Relaxed point defects in Nb2N3 (Pnma)

Each is one defect in a periodic cell, named by the atoms that it adds and removes. Nearby atoms may have rearranged, and its site needn't be the most stable one. Unless it was free, the lattice is the bulk crystal's, which may come from another functional.

Zr in place of one N atom (N47Nb32Zr), relaxed in r2SCAN:
80
Lattice="0 5.9773 8.1263 0 5.9773 -8.1263 -8.2305 -5.9773 0" pbc="T T T"
N -1.099 5.186 -7.683
Nb -0.331 6.618 -6.466
Zr -6.026 1.524 -6.188
Nb -3.88 3.729 -5.609
N -1.76 3.722 -5.56
N -7.793 -0.72 -5.131
N -7.781 2.21 -5.069
N -5.087 2.217 -4.444
Nb -1.531 2.246 -3.984
Nb -1.617 5.202 -4.002
Nb -6.613 3.737 -3.848
Nb -6.647 0.76 -3.688
N -3.131 3.728 -3.688
N -3.187 6.703 -3.696
N -3.04 0.746 -3.607
N -0.345 3.734 -3.024
N -0.412 6.72 -2.982
Nb -4.297 -0.706 -2.653
Nb -4.278 2.243 -2.567
Nb -4.3 5.22 -2.63
N -6.384 -0.782 -2.373
N -6.39 2.257 -2.281
N -6.385 5.235 -2.327
N -2.274 2.247 -1.72
N -2.301 5.203 -1.727
N -2.296 8.235 -1.743
Nb -0.221 5.215 -1.462
Nb -0.196 2.241 -1.426
Nb -0.218 8.221 -1.443
N -4.448 -2.168 -1.166
N -4.499 0.729 -1.062
N -4.488 3.708 -1.073
N -4.477 6.712 -1.136
Nb -5.637 -3.611 -0.432
N -7.295 -2.2 -0.416
N -7.274 0.726 -0.397
N -7.28 3.721 -0.362
Nb -2.534 0.734 -0.252
Nb -2.5 3.725 -0.172
Nb -2.507 6.711 -0.217
Nb -2.507 9.715 -0.2
Nb -5.647 5.148 -0.138
Nb -5.724 -0.747 -0.049
Nb -5.731 2.229 -0.029
N -7.079 6.709 0.011
N -1.078 2.229 0.452
N -1.059 5.227 0.452
N -1.074 8.198 0.451
N -3.718 -0.782 1.001
N -3.721 2.25 1.011
N -3.691 5.272 0.992
N -3.795 8.074 1.074
N -5.897 -2.396 1.411
Nb -8.027 0.723 1.527
N -5.921 0.712 1.507
Nb -8.07 3.668 1.548
N -5.896 3.789 1.503
Nb -8.128 -2.203 1.555
Nb -4.04 0.738 2.476
Nb -3.941 3.77 2.48
N -1.963 0.77 2.592
N -1.753 3.714 2.569
Nb -3.578 6.642 2.59
N -1.629 6.702 2.616
N -7.775 -0.79 3.049
N -7.781 2.237 3.045
N -5.161 5.389 3.496
N -5.165 -0.803 3.594
N -5.154 2.251 3.553
Nb -1.605 2.267 4.135
Nb -6.605 3.753 4.144
Nb -1.528 5.203 4.141
Nb -6.626 0.732 4.182
N -3.156 3.753 4.405
N -0.355 3.737 5.142
N -0.305 6.722 5.149
Nb -4.268 2.232 5.42
N -6.384 2.231 5.707
N -2.268 5.222 6.396
Nb -0.176 5.224 6.71

Au in place of one Nb atom (AuN48Nb31), relaxed in r2SCAN:
80
Lattice="0 5.9773 8.1263 0 5.9773 -8.1263 -8.2305 -5.9773 0" pbc="T T T"
N -1.072 5.107 -7.778
Au -7.675 0.747 -6.414
N -1.846 3.723 -5.666
Nb -3.964 3.719 -5.594
N -7.869 -0.872 -4.978
N -7.869 2.366 -4.978
N -5.153 2.209 -4.479
Nb -1.603 2.241 -4.067
Nb -1.608 5.216 -4.075
Nb -6.609 3.738 -3.953
Nb -6.603 0.747 -3.814
N -3.116 0.747 -3.671
N -3.138 3.723 -3.681
N -3.14 6.724 -3.682
N -0.389 3.73 -3.001
N -0.407 6.724 -3.011
Nb -4.295 -0.729 -2.559
Nb -4.295 2.223 -2.559
Nb -4.294 5.203 -2.59
N -6.399 5.235 -2.434
N -6.408 -0.746 -2.347
N -6.408 2.24 -2.347
N -2.287 2.23 -1.667
N -2.281 5.21 -1.661
N -2.281 8.239 -1.661
Nb -0.196 2.22 -1.502
Nb -0.184 5.24 -1.502
Nb -0.184 8.209 -1.502
N -4.464 6.724 -1.102
N -4.506 -2.242 -1.043
N -4.464 0.747 -0.987
N -4.506 3.736 -1.043
N -7.264 -2.264 -0.384
N -7.245 0.747 -0.371
N -7.264 3.759 -0.384
Nb -2.558 3.749 -0.06
Nb -2.521 6.724 -0.074
Nb -2.558 9.7 -0.06
Nb -5.718 -3.733 -0.043
Nb -5.712 -0.751 0.009
Nb -2.465 0.747 0.009
Nb -5.712 2.245 0.009
Nb -5.718 5.227 -0.043
N -1.072 2.364 0.348
N -1.008 5.24 0.394
N -1.008 8.209 0.394
N -3.747 -0.753 1.035
N -3.747 2.247 1.035
N -3.705 5.231 1.005
N -3.705 8.218 1.005
N -5.671 6.724 1.379
Nb -8.097 -2.305 1.545
Nb -8.073 0.747 1.527
Nb -8.097 3.799 1.545
N -5.926 -2.275 1.552
N -5.989 0.747 1.639
N -5.926 3.769 1.552
N -1.833 0.747 2.442
Nb -3.948 0.747 2.532
N -1.846 3.749 2.46
Nb -3.964 3.753 2.533
Nb -3.914 6.724 2.546
N -1.812 6.724 2.474
N -7.853 -0.773 3.026
N -7.853 2.268 3.026
N -5.123 -0.749 3.636
N -5.123 2.243 3.636
N -5.153 5.262 3.648
Nb -6.657 0.747 4.05
Nb -1.608 2.255 4.052
Nb -1.603 5.231 4.059
Nb -6.609 3.733 4.173
N -3.138 3.748 4.445
N -0.389 3.742 5.125
N -0.366 6.724 5.081
Nb -4.294 2.269 5.536
N -6.399 2.236 5.692
N -2.287 5.242 6.459
Nb -0.196 5.251 6.624
N -7.233 0.747 7.655

Au in place of one N atom (AuN47Nb32, net moment 1.2 μB), relaxed in r2SCAN:
80
Lattice="0 5.9773 8.1263 0 5.9773 -8.1263 -8.2305 -5.9773 0" pbc="T T T"
N -1.079 5.21 -7.676
Nb -0.252 6.724 -6.48
Au -5.96 0.747 -6.354
Nb -3.931 3.702 -5.629
N -1.772 3.731 -5.585
N -7.852 -0.747 -5.075
N -7.852 2.241 -5.075
N -5.133 2.229 -4.513
Nb -1.551 2.262 -4.006
Nb -1.603 5.2 -4.011
Nb -6.619 3.726 -3.948
Nb -6.632 0.747 -3.77
N -3.146 3.737 -3.701
N -3.18 6.724 -3.691
N -3.051 0.747 -3.614
N -0.359 3.734 -3.001
N -0.406 6.724 -2.992
Nb -4.304 -0.729 -2.599
Nb -4.304 2.224 -2.599
Nb -4.287 5.216 -2.625
N -6.408 -0.752 -2.352
N -6.408 2.246 -2.352
N -6.369 5.214 -2.387
N -2.274 2.253 -1.717
N -2.291 5.214 -1.703
N -2.291 8.235 -1.703
Nb -0.199 5.231 -1.474
Nb -0.199 8.218 -1.474
Nb -0.184 2.201 -1.448
N -4.479 -2.204 -1.081
N -4.479 3.698 -1.081
N -4.501 6.724 -1.103
N -4.495 0.747 -1.046
N -7.288 -2.231 -0.388
N -7.258 0.747 -0.385
N -7.288 3.725 -0.388
Nb -5.69 -3.635 -0.191
Nb -2.523 0.747 -0.24
Nb -5.69 5.129 -0.191
Nb -2.517 6.724 -0.165
Nb -2.512 3.736 -0.125
Nb -2.512 9.713 -0.125
Nb -5.72 -0.736 -0.013
Nb -5.72 2.231 -0.013
N -1.031 5.24 0.43
N -1.031 8.209 0.43
N -1.079 2.262 0.451
N -3.717 -0.753 1.025
N -3.717 2.247 1.025
N -3.672 5.251 0.999
N -3.672 8.198 0.999
N -5.902 -2.256 1.499
Nb -8.068 -2.212 1.545
Nb -8.046 0.747 1.528
Nb -8.068 3.707 1.545
N -5.902 3.751 1.499
N -5.943 0.747 1.571
Nb -4.008 0.747 2.483
N -1.772 3.741 2.541
Nb -3.931 3.77 2.497
N -1.917 0.747 2.567
Nb -3.645 6.724 2.612
N -1.665 6.724 2.574
N -7.798 -0.766 3.049
N -7.798 2.26 3.049
N -5.14 -0.756 3.618
N -5.14 2.251 3.618
N -5.133 5.243 3.613
Nb -6.647 0.747 4.112
Nb -1.603 2.272 4.116
Nb -1.551 5.209 4.12
Nb -6.619 3.746 4.178
N -3.146 3.735 4.425
N -0.359 3.737 5.125
N -0.313 6.724 5.118
Nb -4.287 2.256 5.501
N -6.369 2.258 5.74
N -2.274 5.219 6.41
Nb -0.184 5.271 6.678
N -7.276 0.747 7.8

Ni in place of one Nb atom (N48Nb31Ni), relaxed in r2SCAN:
80
Lattice="0 5.9773 8.1263 0 5.9773 -8.1263 -8.2305 -5.9773 0" pbc="T T T"
N -1.021 5.129 -7.746
Ni -7.679 1.216 -6.793
N -5.882 0.743 -6.557
N -1.831 3.73 -5.677
Nb -3.947 3.693 -5.574
N -7.855 -0.781 -5.073
N -7.872 2.24 -5.105
N -5.13 2.219 -4.459
Nb -6.698 0.716 -4.142
Nb -1.613 2.243 -4.106
Nb -1.572 5.227 -4.11
Nb -6.609 3.727 -3.983
N -3.112 3.727 -3.661
N -3.128 0.752 -3.648
N -3.129 6.72 -3.645
N -0.391 6.72 -3.052
N -0.381 3.722 -3.008
Nb -4.302 -0.761 -2.539
N -6.415 -0.724 -2.46
Nb -4.295 2.266 -2.539
Nb -4.284 5.199 -2.55
N -6.403 2.235 -2.433
N -6.406 5.239 -2.435
N -2.278 2.252 -1.558
N -2.283 5.209 -1.618
N -2.287 8.227 -1.634
Nb -0.167 2.205 -1.502
Nb -0.168 5.239 -1.519
Nb -0.17 8.196 -1.526
N -4.511 -2.238 -1.035
N -4.478 0.747 -1.011
N -4.499 3.738 -1.005
N -4.481 6.725 -1.048
N -7.232 -2.232 -0.408
N -7.228 0.756 -0.388
N -7.231 3.736 -0.383
Nb -2.506 6.716 -0.06
Nb -5.695 -3.735 0.034
Nb -5.704 2.24 0.027
Nb -2.523 3.72 0.008
Nb -5.708 5.24 0.029
Nb -2.533 9.704 -0.043
Nb -5.72 -0.741 0.059
Nb -2.45 0.725 0.071
N -0.948 2.209 0.429
N -0.994 5.223 0.397
N -0.997 8.209 0.389
N -3.754 -0.766 1.049
N -3.749 2.25 1.046
N -3.728 5.235 1.03
N -3.71 8.212 1.019
Nb -8.063 -2.228 1.523
Nb -8.067 0.745 1.515
Nb -8.09 3.813 1.542
N -5.919 -2.258 1.611
N -5.956 3.771 1.62
N -5.983 0.762 1.653
N -1.949 0.712 2.423
N -1.851 3.737 2.416
N -1.806 6.716 2.464
Nb -3.965 0.76 2.572
Nb -3.95 3.743 2.558
Nb -3.915 6.75 2.557
N -7.851 -0.768 3.037
N -7.86 2.26 3.025
N -5.112 -0.751 3.669
N -5.118 2.248 3.67
N -5.113 5.239 3.672
Nb -1.595 2.225 3.999
Nb -6.662 0.747 4.065
Nb -6.626 3.728 4.122
Nb -1.59 5.223 4.058
N -3.113 3.743 4.456
N -0.377 3.726 5.092
N -0.385 6.721 5.096
Nb -4.285 2.263 5.573
N -6.407 2.222 5.682
N -2.275 5.223 6.499
Nb -0.185 5.23 6.64
N -7.209 0.733 7.728

Ni in place of one N atom (N47Nb32Ni), relaxed in r2SCAN:
80
Lattice="0 5.9773 8.1263 0 5.9773 -8.1263 -8.2305 -5.9773 0" pbc="T T T"
N -6.939 0.786 -7.92
N -1.021 5.212 -7.721
Nb -0.189 6.595 -6.396
Ni -6.28 1.671 -6.22
Nb -3.929 3.747 -5.637
N -1.775 3.719 -5.613
N -7.841 -0.786 -5.056
N -7.8 2.227 -5.077
N -5.192 2.177 -4.63
Nb -1.57 2.232 -4.059
Nb -1.632 5.192 -4.007
Nb -6.616 3.744 -3.87
Nb -6.624 0.715 -3.816
N -3.1 0.762 -3.681
N -3.156 3.716 -3.707
N -3.168 6.705 -3.694
N -0.375 3.698 -3.021
N -0.401 6.707 -2.991
Nb -4.297 -0.73 -2.632
Nb -4.312 2.228 -2.632
Nb -4.31 5.228 -2.599
N -6.401 -0.78 -2.363
N -6.405 2.24 -2.357
N -6.402 5.268 -2.297
N -2.291 2.233 -1.705
N -2.276 5.203 -1.687
N -2.26 8.216 -1.697
Nb -0.176 2.245 -1.471
Nb -0.193 5.183 -1.477
Nb -0.184 8.232 -1.486
N -4.439 -2.181 -1.129
N -4.486 0.748 -1.073
N -4.478 3.697 -1.077
N -4.441 6.716 -1.06
N -7.251 -2.244 -0.405
N -7.273 0.73 -0.394
N -7.241 3.731 -0.379
Nb -5.568 -3.621 -0.232
Nb -2.499 0.741 -0.219
Nb -5.71 -0.728 -0.051
Nb -2.497 3.704 -0.124
Nb -2.517 6.726 -0.053
Nb -2.485 9.717 -0.137
Nb -5.704 2.226 -0.047
Nb -5.619 5.158 -0.045
N -1.024 2.216 0.414
N -1.021 5.214 0.421
N -0.999 8.212 0.407
N -3.694 -0.757 0.997
N -3.713 2.242 1.005
N -3.739 5.258 1.012
N -3.686 8.207 0.973
N -5.861 -2.276 1.476
Nb -8.061 -2.22 1.534
Nb -8.022 0.716 1.544
N -5.895 0.734 1.493
Nb -8.039 3.668 1.542
N -5.891 3.762 1.522
Nb -4.026 0.741 2.488
Nb -3.95 3.739 2.509
N -1.776 3.721 2.503
N -1.789 6.716 2.46
N -1.925 0.761 2.551
Nb -3.847 6.701 2.563
N -7.797 -0.762 3.04
N -7.793 2.216 3.041
N -5.17 -0.766 3.621
N -5.157 2.243 3.601
N -5.158 5.252 3.578
Nb -1.617 2.246 4.101
Nb -1.575 5.221 4.054
Nb -6.605 0.738 4.229
Nb -6.619 3.722 4.199
N -3.137 3.722 4.416
N -0.375 3.748 5.098
N -0.352 6.716 5.097
Nb -4.274 2.218 5.476
N -6.378 2.206 5.789
N -2.279 5.238 6.4
Nb -0.175 5.192 6.633
